Relaxed surfaces of PtAu2Pd6Cd9 (Cmmm)

Miller indices refer to the conventional cell with roughly a = 12.9 Å, b = 4.3 Å, c = 11.0 Å. A slab's termination, or an adsorbate's site, needn't be the most stable one. Unless it was free, the lattice is the bulk crystal's, which may come from another functional.

A (313) slab (10 Au, 45 Cd, 30 Pd and 5 Pt atoms), relaxed in r2SCAN:
90
Lattice="9.1254 0 0 0.0022 14.4751 0 0 0 23.9695" pbc="T T F"
Cd 1.502 3.406 7.053
Cd 4.576 3.378 7.147
Cd 7.609 3.415 7.135
Cd 1.521 13.083 7.118
Cd 4.568 13.073 7.125
Cd 7.606 13.089 7.114
Cd 1.497 8.298 7.215
Cd 4.566 8.345 7.213
Cd 7.632 8.286 7.209
Pd 0.005 1.01 7.35
Pd 3.039 1.008 7.337
Pd 6.083 0.996 7.339
Au 3.022 5.839 7.27
Au 6.092 5.843 7.286
Pd 3.025 10.686 7.415
Pd 6.107 10.684 7.417
Pd 9.126 10.692 7.416
Pt 0.015 5.836 7.471
Pd 3.042 13.472 9.495
Pd 6.092 13.475 9.508
Pd 9.123 13.485 9.496
Cd 1.543 1.403 9.585
Cd 4.564 1.418 9.586
Cd 7.583 1.425 9.569
Pd 3.057 8.719 9.632
Pd 6.083 8.726 9.634
Pd 9.117 8.716 9.636
Cd 4.564 11.122 9.641
Au 3.067 3.866 9.723
Au 9.118 3.868 9.676
Cd 4.578 6.337 9.689
Cd 7.583 6.341 9.701
Cd 1.534 6.368 9.707
Cd 1.519 11.119 9.654
Cd 7.612 11.121 9.654
Pt 6.073 3.871 9.753
Cd 1.522 13.895 11.844
Cd 4.548 13.895 11.832
Cd 7.621 13.875 11.856
Au 0.016 1.923 11.977
Pt 3.043 1.918 11.985
Au 6.069 1.912 11.993
Pd 0.007 6.783 12.017
Pd 3.043 6.79 12.009
Pd 6.082 6.791 12.005
Cd 1.522 9.153 11.98
Cd 4.565 9.158 11.99
Cd 7.606 9.155 11.985
Pd 0.006 11.519 11.964
Pd 3.045 11.521 11.961
Pd 6.08 11.528 11.952
Cd 1.539 4.416 12.137
Cd 4.565 4.415 12.125
Cd 7.591 4.436 12.113
Pt 0.014 14.439 14.216
Au 3.02 14.444 14.247
Cd 1.524 7.189 14.328
Cd 4.569 7.192 14.315
Cd 7.6 7.189 14.316
Pd 0.004 9.585 14.335
Pd 3.03 9.591 14.337
Pd 6.095 9.594 14.334
Cd 4.553 11.942 14.263
Cd 1.509 11.973 14.281
Cd 7.629 11.969 14.268
Au 6.095 14.443 14.293
Cd 1.521 2.417 14.384
Cd 4.542 2.432 14.384
Cd 7.627 2.41 14.4
Pd 3.045 4.838 14.474
Pd 6.09 4.825 14.474
Pd 9.12 4.835 14.461
Pt 6.072 12.475 16.498
Pd 0.003 2.839 16.63
Pd 3.047 2.827 16.633
Pd 6.08 2.825 16.62
Pd 3.062 7.624 16.554
Pd 6.087 7.619 16.554
Pd 9.106 7.626 16.553
Au 3.065 12.471 16.699
Au 9.121 12.468 16.684
Cd 7.602 0.42 16.835
Cd 1.509 0.458 16.822
Cd 1.52 5.237 16.844
Cd 1.521 9.965 16.757
Cd 4.59 10.013 16.755
Cd 7.581 10.025 16.761
Cd 4.583 0.429 16.917
Cd 4.566 5.227 16.852
Cd 7.607 5.222 16.856

A (010) slab (10 Au, 45 Cd, 30 Pd and 5 Pt atoms), relaxed in r2SCAN:
90
Lattice="11.2364 0 0 0 12.9037 0 0 0 22.9846" pbc="T T F"
Cd 5.618 0 7.049
Cd 5.618 4.303 7.041
Cd 1.883 4.36 7.028
Cd 9.354 4.36 7.028
Cd 1.883 8.543 7.028
Cd 9.354 8.543 7.028
Cd 5.618 8.6 7.041
Cd 1.932 0 7.078
Cd 9.305 0 7.078
Au 0 2.149 7.306
Pd 3.753 2.166 7.316
Pd 7.484 2.166 7.316
Pd 3.774 6.452 7.327
Pd 7.462 6.452 7.327
Pd 3.753 10.737 7.316
Pd 7.484 10.737 7.316
Au 0 10.755 7.306
Pt 0 6.452 7.5
Pd 3.803 0 9.283
Pd 7.434 0 9.283
Cd 5.618 2.145 9.33
Pd 3.798 4.286 9.264
Pd 7.439 4.286 9.264
Cd 5.618 6.452 9.337
Pd 3.798 8.618 9.264
Pd 7.439 8.618 9.264
Cd 5.618 10.759 9.33
Pt 0 0 9.426
Cd 1.958 2.128 9.358
Cd 9.279 2.128 9.358
Cd 1.991 6.452 9.394
Cd 9.246 6.452 9.394
Cd 1.958 10.776 9.358
Cd 9.279 10.776 9.358
Au 0 4.318 9.456
Au 0 8.586 9.456
Cd 2.008 0 11.492
Cd 5.618 0 11.492
Cd 9.228 0 11.492
Pd 3.819 2.145 11.492
Pd 7.417 2.145 11.492
Au 0 2.155 11.492
Cd 2.069 4.317 11.492
Cd 5.618 4.287 11.492
Cd 9.167 4.317 11.492
Pt 0 6.452 11.492
Pd 3.853 6.452 11.492
Pd 7.384 6.452 11.492
Cd 2.069 8.587 11.492
Cd 5.618 8.617 11.492
Cd 9.167 8.587 11.492
Au 0 10.748 11.492
Pd 3.819 10.759 11.492
Pd 7.417 10.759 11.492
Au 0 4.318 13.529
Au 0 8.586 13.529
Pt 0 0 13.558
Cd 1.958 2.128 13.627
Cd 9.279 2.128 13.627
Cd 1.991 6.452 13.59
Cd 5.618 6.452 13.648
Cd 9.246 6.452 13.59
Cd 1.958 10.776 13.627
Cd 9.279 10.776 13.627
Pd 3.803 0 13.701
Pd 7.434 0 13.701
Cd 5.618 2.145 13.655
Pd 3.798 4.286 13.72
Pd 7.439 4.286 13.72
Pd 3.798 8.618 13.72
Pd 7.439 8.618 13.72
Cd 5.618 10.759 13.655
Pt 0 6.452 15.485
Au 0 2.149 15.679
Pd 3.753 2.166 15.668
Pd 7.484 2.166 15.668
Pd 3.774 6.452 15.658
Pd 7.462 6.452 15.658
Pd 3.753 10.737 15.668
Pd 7.484 10.737 15.668
Au 0 10.755 15.679
Cd 1.932 0 15.907
Cd 5.618 0 15.935
Cd 9.305 0 15.907
Cd 5.618 4.303 15.943
Cd 5.618 8.6 15.943
Cd 1.883 4.36 15.956
Cd 9.354 4.36 15.956
Cd 1.883 8.543 15.956
Cd 9.354 8.543 15.956

A (100) slab (4 Au, 18 Cd, 12 Pd and 2 Pt atoms), relaxed in r2SCAN:
36
Lattice="4.3023 0 0 0 11.2364 0 0 0 25.1476" pbc="T T F"
Cd 2.151 1.898 7.095
Cd 2.151 5.618 7.069
Cd 2.151 9.339 7.095
Au 0 0 7.335
Pd 0 3.743 7.329
Pd 0 7.493 7.329
Pd 2.151 3.785 9.282
Cd 0 5.618 9.319
Pd 2.151 7.452 9.282
Cd 0 1.934 9.374
Cd 0 9.302 9.374
Pt 2.151 0 9.488
Au 0 0 11.531
Cd 2.151 2.029 11.489
Pd 0 3.829 11.477
Cd 2.151 5.618 11.468
Pd 0 7.408 11.477
Cd 2.151 9.208 11.489
Au 2.151 0 13.616
Cd 0 2.029 13.658
Pd 2.151 3.829 13.671
Cd 0 5.618 13.679
Pd 2.151 7.408 13.671
Cd 0 9.208 13.658
Pt 0 0 15.659
Cd 2.151 1.934 15.774
Cd 2.151 5.618 15.828
Cd 2.151 9.302 15.774
Pd 0 3.785 15.865
Pd 0 7.452 15.865
Au 2.151 0 17.813
Pd 2.151 3.743 17.819
Pd 2.151 7.493 17.819
Cd 0 1.898 18.053
Cd 0 5.618 18.079
Cd 0 9.339 18.053

A (401) slab (8 Au, 36 Cd, 24 Pd and 4 Pt atoms), relaxed in r2SCAN with the first 27 atoms held:
72
Lattice="4.3023 0 0 2.1511 23.3807 0 0 0 27.7453" pbc="T T F"
Au 2.151 0.589 11.801
Pd 4.302 8.34 11.824
Pd 2.151 16.229 11.804
Cd 2.151 6.588 12.338
Cd 4.302 14.461 12.312
Cd 2.151 22.076 12.339
Pd 4.302 4.83 12.831
Pt 2.151 12.581 12.851
Pd 4.302 20.331 12.871
Cd 2.151 3.085 13.363
Cd 4.302 10.7 13.391
Cd 2.151 18.573 13.365
Au 4.302 1.192 13.902
Pd 2.151 8.932 13.899
Pd 4.302 16.821 13.879
Cd 4.302 7.18 14.402
Cd 2.151 15.059 14.354
Cd 4.302 22.682 14.45
Pd 2.151 5.429 14.905
Au 4.302 13.169 14.902
Pd 2.151 20.92 14.925
Cd 4.302 3.661 15.412
Cd 2.151 11.276 15.44
Cd 4.302 19.168 15.439
Pd 2.151 17.411 15.932
Pt 2.151 1.78 15.952
Pd 4.302 9.531 15.972
Cd 2.151 8.753 7.251
Pd 4.302 7.14 7.902
Au 4.302 22.68 8.004
Cd 2.151 5.334 8.108
Cd 2.151 20.885 8.14
Pd 4.302 3.713 8.834
Au 2.151 11.331 8.904
Pd 4.302 19.229 8.879
Cd 2.151 1.907 8.967
Cd 2.151 17.393 9.125
Cd 4.302 9.572 9.216
Pt 4.302 0.117 9.745
Pd 2.151 7.773 9.818
Pd 4.302 15.733 9.876
Cd 2.151 13.967 10.006
Cd 4.302 5.982 10.329
Cd 4.302 21.495 10.4
Au 4.302 12.143 10.713
Pd 2.151 4.197 10.754
Pd 2.151 19.716 10.783
Cd 4.302 2.457 11.251
Cd 4.302 18.005 11.335
Cd 2.151 10.118 11.418
Cd 2.151 7.752 16.413
Cd 4.302 15.669 16.35
Cd 2.151 23.32 16.482
Pd 4.302 6.001 16.947
Pd 4.302 21.557 17.023
Au 2.151 13.52 17.152
Cd 2.151 19.774 17.443
Cd 2.151 4.116 17.508
Pd 2.151 10.017 17.882
Cd 4.302 11.772 17.921
Pd 4.302 17.984 17.964
Au 4.302 2.289 18.092
Cd 2.151 16.123 18.521
Cd 4.302 8.375 18.639
Cd 2.151 0.521 18.708
Pt 4.302 14.456 18.725
Pd 2.151 6.531 18.829
Pd 2.151 22.083 18.912
Cd 4.302 4.867 19.472
Cd 4.302 20.39 19.637
Pd 2.151 18.544 19.845
Cd 4.302 16.816 20.44
